Relaxed crystal structures

DyZnGa (P63mc), relaxed in r2SCAN:
{"group": "P6_3mc", "cell": {"a": 4.374, "c": 7.144}, "sites": [["Dy", "2a", 0, 0, 0.25], ["Zn", "2b", "1/3", "2/3", 0.4616], ["Ga", "2b", "1/3", "2/3", 0.0337]]}

DyCdGa (P63mc), relaxed in r2SCAN:
{"group": "P6_3mc", "cell": {"a": 4.59, "c": 7.283}, "sites": [["Dy", "2a", 0, 0, 0.25], ["Cd", "2b", "1/3", "2/3", 0.4664], ["Ga", "2b", "1/3", "2/3", 0.0508]]}

DyScZn2Ga2 (P3m1), relaxed in PBEsol:
{"group": "P3m1", "cell": {"a": 4.283, "c": 6.825}, "sites": [["Dy", "1a", 0, 0, 0.25], ["Sc", "1a", 0, 0, 0.7503], ["Zn", "1b", "1/3", "2/3", 0.4795], ["Ga", "1b", "1/3", "2/3", 0.0193], ["Zn", "1c", "2/3", "1/3", 0.9474], ["Ga", "1c", "2/3", "1/3", 0.5447]]}

LaDyZn2Ga2 (P3m1), relaxed in PBEsol:
{"group": "P3m1", "cell": {"a": 4.407, "c": 7.406}, "sites": [["Dy", "1a", 0, 0, 0.25], ["La", "1a", 0, 0, 0.7486], ["Zn", "1b", "1/3", "2/3", 0.4462], ["Ga", "1b", "1/3", "2/3", 0.0454], ["Zn", "1c", "2/3", "1/3", 0.9999], ["Ga", "1c", "2/3", "1/3", 0.5076]]}

DyMgGa (P-62m), relaxed in r2SCAN:
{"group": "P-62m", "cell": {"a": 7.238, "c": 4.416}, "sites": [["Dy", "3f", 0.4263, 0, 0], ["Mg", "3g", 0.7566, 0, 0.5], ["Ga", "1a", 0, 0, 0], ["Ga", "2d", "1/3", "2/3", 0.5]]}

DyHgGa (P63mc), relaxed in PBEsol:
{"group": "P6_3mc", "cell": {"a": 4.539, "c": 7.186}, "sites": [["Dy", "2a", 0, 0, 0.25], ["Hg", "2b", "1/3", "2/3", 0.4607], ["Ga", "2b", "1/3", "2/3", 0.0445]]}

DyLuZn2Ga2 (P3m1), relaxed in r2SCAN:
{"group": "P3m1", "cell": {"a": 4.347, "c": 7.044}, "sites": [["Dy", "1a", 0, 0, 0.25], ["Lu", "1a", 0, 0, 0.7503], ["Zn", "1b", "1/3", "2/3", 0.467], ["Ga", "1b", "1/3", "2/3", 0.0297], ["Zn", "1c", "2/3", "1/3", 0.9539], ["Ga", "1c", "2/3", "1/3", 0.5394]]}

DyZnGa (Pnma), relaxed in r2SCAN:
{"group": "Pnma", "cell": {"a": 7.167, "b": 4.367, "c": 7.536}, "sites": [["Dy", "4c", 0.0005, 0.25, 0.7264], ["Zn", "4c", 0.2093, 0.25, 0.0831], ["Ga", "4c", 0.2769, 0.25, 0.4133]]}

DyZnGa (P-6m2), relaxed in r2SCAN:
{"group": "P-6m2", "cell": {"a": 4.376, "c": 7.135}, "sites": [["Dy", "1a", 0, 0, 0], ["Dy", "1b", 0, 0, 0.5], ["Ga", "2h", "1/3", "2/3", 0.2175], ["Zn", "2i", "2/3", "1/3", 0.2911]]}

DyZnGa (P63/mmc), relaxed in r2SCAN:
{"group": "P6_3/mmc", "cell": {"a": 4.339, "c": 14.602}, "sites": [["Dy", "2a", 0, 0, 0], ["Dy", "2b", 0, 0, 0.25], ["Zn", "4f", "1/3", "2/3", 0.1237], ["Ga", "4f", "1/3", "2/3", 0.6241]]}
